Relaxed structures: P21/m TiS3(10-1) on P42/mnm MgF2(110)

2 cells of TiS3(10-1) on 3 of MgF2(110), with [010] along [1-10]; the film is strained by −4.7% and −4.9% in the plane and +3.9% along its normal. The learned potential PET-MAD placed the film on the substrate, for up to three pairs of terminations. DFT then relaxed up to 6 Å on each side of the interface, with the rest of the substrate held and the rest of the film rigid, and the same atoms of each slab alone.

The interface (72 F, 36 Mg, 60 S and 20 Ti atoms), relaxed in r2SCAN+rVV10:
188
Lattice="0 6.4861 0 -9.08 0 0 0 0 56" pbc="T T F"
F -6.056 0.006 6.712
F -3.029 0.006 6.712
F -0.003 0.006 6.712
Mg -7.568 0.001 7.863
Mg -4.542 0.001 7.863
Mg -1.515 0.001 7.863
F -7.565 2.018 7.911
F -4.538 2.018 7.911
F -1.512 2.018 7.911
F -7.565 4.469 7.899
F -4.538 4.469 7.899
F -1.511 4.469 7.899
Mg -9.078 3.244 8.118
Mg -6.052 3.244 8.118
Mg -3.025 3.244 8.118
F -6.055 6.482 9.269
F -3.029 6.482 9.269
F -0.002 6.482 9.269
F -6.053 3.248 10.025
F -3.027 3.248 10.025
F 0 3.248 10.025
Mg -6.053 0 11.242
Mg -3.026 0 11.242
Mg 0 0 11.242
F -7.566 1.288 11.274
F -4.54 1.288 11.274
F -1.513 1.288 11.274
Mg -7.567 3.245 11.322
Mg -4.54 3.245 11.322
Mg -1.513 3.245 11.322
F -7.566 5.201 11.28
F -4.539 5.201 11.28
F -1.513 5.201 11.28
F -6.053 3.243 12.572
F -3.027 3.243 12.572
F 0 3.243 12.572
F -6.053 0 13.256
F -3.027 0 13.256
F 0 0 13.256
Mg -7.567 0 14.536
Mg -4.54 0 14.536
Mg -1.513 0 14.536
F -7.567 1.963 14.536
F -4.54 1.963 14.536
F -1.513 1.963 14.536
Mg -6.053 3.243 14.536
Mg -3.027 3.243 14.536
Mg 0 3.243 14.536
F -7.567 4.523 14.536
F -4.54 4.523 14.536
F -1.513 4.523 14.536
F -6.053 0 15.816
F -3.027 0 15.816
F 0 0 15.816
F -6.053 3.243 16.499
F -3.027 3.243 16.499
F 0 3.243 16.499
Mg -6.053 0 17.779
Mg -3.027 0 17.779
Mg 0 0 17.779
F -7.567 1.28 17.779
F -4.54 1.28 17.779
F -1.513 1.28 17.779
Mg -7.567 3.243 17.779
Mg -4.54 3.243 17.779
Mg -1.513 3.243 17.779
F -7.567 5.206 17.779
F -4.54 5.206 17.779
F -1.513 5.206 17.779
F -6.053 3.243 19.059
F -3.027 3.243 19.059
F 0 3.243 19.059
F -6.053 0 19.742
F -3.027 0 19.742
F 0 0 19.742
F -7.569 1.958 21.036
F -4.541 1.956 21.03
F -1.51 1.957 21.037
F -7.569 4.526 21.032
F -4.541 4.528 21.027
F -1.51 4.528 21.034
Mg -7.566 6.485 21.002
Mg -4.539 6.485 21.01
Mg -1.514 6.485 21.014
Mg -6.053 3.243 21.051
Mg -3.025 3.243 21.068
Mg -0.002 3.243 21.075
F -9.068 6.483 22.301
F -6.058 6.482 22.306
F -3.032 6.483 22.309
F -6.06 3.246 23.009
F -3.024 3.246 23.025
F -9.076 3.247 23.058
Mg -3.017 0.001 24.247
Mg -0.005 0.001 24.227
Mg -6.048 6.483 24.233
F -1.503 1.243 24.332
F -1.503 5.244 24.347
F -7.567 1.228 24.409
F -4.542 1.228 24.391
Mg -7.56 3.242 24.402
Mg -4.547 3.242 24.396
F -7.57 5.256 24.42
F -4.539 5.256 24.399
Mg -1.508 3.242 24.481
F -6.058 3.242 25.54
F -9.028 3.23 25.637
F -3.063 3.232 25.552
S -1.549 1.551 27.607
S -1.549 4.873 27.612
S -7.346 1.575 27.745
S -7.338 4.838 27.766
S -4.197 3.209 28.111
S -4.184 6.451 28.1
Ti -0.004 3.21 28.321
Ti -0.021 6.45 28.48
Ti -3.183 1.59 29.632
Ti -3.181 4.831 29.634
S -7.847 1.616 29.731
S -7.858 4.81 29.746
S -4.945 3.213 30.009
S -4.974 6.455 29.984
S -1.533 3.208 30.354
S -1.55 6.454 30.423
S -3.345 1.588 32.327
S -3.344 4.828 32.327
S -9.03 1.593 32.684
S -9.03 4.836 32.684
S -6.018 3.171 32.777
S -6.018 6.414 32.777
Ti -1.716 3.209 33.065
Ti -1.716 6.452 33.065
Ti -5.006 1.564 34.295
Ti -5.006 4.807 34.295
S -0.703 1.602 34.581
S -0.703 4.845 34.581
S -6.774 3.18 34.674
S -6.774 6.423 34.674
S -3.4 3.197 35.056
S -3.4 6.44 35.056
S -5.235 1.574 37.047
S -5.235 4.817 37.047
S -1.863 1.593 37.427
S -1.863 4.836 37.427
S -7.932 3.171 37.52
S -7.932 6.414 37.52
Ti -3.629 3.209 37.808
Ti -3.629 6.452 37.808
Ti -6.919 1.564 39.038
Ti -6.919 4.807 39.038
S -2.616 1.602 39.324
S -2.616 4.845 39.324
S -8.688 3.18 39.417
S -8.688 6.423 39.417
S -5.313 3.197 39.8
S -5.313 6.44 39.8
S -7.148 1.574 41.79
S -7.148 4.817 41.79
S -3.776 1.593 42.17
S -3.776 4.836 42.17
S -0.765 3.171 42.263
S -0.765 6.414 42.263
Ti -5.543 3.209 42.551
Ti -5.543 6.452 42.551
Ti -8.832 1.564 43.782
Ti -8.832 4.807 43.782
S -4.529 1.602 44.067
S -4.529 4.845 44.067
S -1.521 3.18 44.16
S -1.521 6.423 44.16
S -7.227 3.197 44.543
S -7.227 6.44 44.543
S -9.003 1.568 46.465
S -9.003 4.811 46.465
S -5.613 1.568 46.868
S -5.613 4.811 46.868
S -2.717 3.192 47.099
S -2.717 6.435 47.099
Ti -7.385 3.19 47.252
Ti -7.385 6.433 47.252
Ti -1.451 1.566 48.407
Ti -1.451 4.809 48.407
S -6.364 1.568 48.767
S -6.364 4.811 48.767
S -3.166 3.184 49.113
S -3.166 6.427 49.113
S -9.028 3.188 49.269
S -9.028 6.431 49.269

The strained slab of P21/m TiS3(10-1) alone (60 S and 20 Ti atoms), relaxed in r2SCAN+rVV10:
80
Lattice="0 6.4861 0 -9.08 0 0 0 0 35.84" pbc="T T F"
S -1.517 1.586 7.067
S -1.516 4.829 7.066
S -7.363 1.581 7.237
S -7.361 4.824 7.241
S -4.162 3.205 7.583
S -4.162 6.448 7.583
Ti -0.02 3.204 7.93
Ti -0.02 6.447 7.93
Ti -3.155 1.586 9.109
Ti -3.155 4.829 9.109
S -7.818 1.587 9.236
S -7.82 4.83 9.239
S -4.93 3.209 9.474
S -4.93 6.452 9.474
S -1.525 3.206 9.892
S -1.525 6.449 9.892
S -3.32 1.584 11.817
S -3.32 4.827 11.817
S -9.001 1.592 12.171
S -9.001 4.835 12.171
S -5.989 3.169 12.264
S -5.989 6.412 12.264
Ti -1.687 3.207 12.551
Ti -1.687 6.45 12.551
Ti -4.977 1.563 13.782
Ti -4.977 4.806 13.782
S -0.674 1.601 14.068
S -0.674 4.844 14.068
S -6.745 3.178 14.161
S -6.745 6.421 14.161
S -3.371 3.195 14.543
S -3.371 6.438 14.543
S -5.206 1.573 16.534
S -5.206 4.816 16.534
S -1.834 1.592 16.914
S -1.834 4.835 16.914
S -7.903 3.169 17.007
S -7.903 6.412 17.007
Ti -3.6 3.207 17.294
Ti -3.6 6.45 17.294
Ti -6.89 1.563 18.525
Ti -6.89 4.806 18.525
S -2.587 1.601 18.811
S -2.587 4.844 18.811
S -8.659 3.178 18.904
S -8.659 6.421 18.904
S -5.284 3.195 19.286
S -5.284 6.438 19.286
S -7.119 1.573 21.277
S -7.119 4.816 21.277
S -3.748 1.592 21.657
S -0.736 3.169 21.75
S -3.748 4.835 21.657
S -0.736 6.412 21.75
Ti -5.514 3.207 22.038
Ti -5.514 6.45 22.038
Ti -8.803 1.563 23.268
Ti -8.803 4.806 23.268
S -4.5 1.601 23.554
S -1.492 3.178 23.647
S -4.5 4.844 23.554
S -1.492 6.421 23.647
S -7.198 3.195 24.029
S -7.198 6.438 24.029
S -8.974 1.566 25.952
S -8.974 4.809 25.952
S -5.584 1.566 26.355
S -5.584 4.809 26.355
S -2.688 3.191 26.586
S -2.688 6.434 26.586
Ti -7.356 3.188 26.738
Ti -7.356 6.431 26.738
Ti -1.422 1.565 27.893
Ti -1.422 4.808 27.893
S -6.335 1.566 28.254
S -6.335 4.809 28.254
S -3.137 3.182 28.6
S -3.137 6.425 28.6
S -8.999 3.186 28.756
S -8.999 6.429 28.756
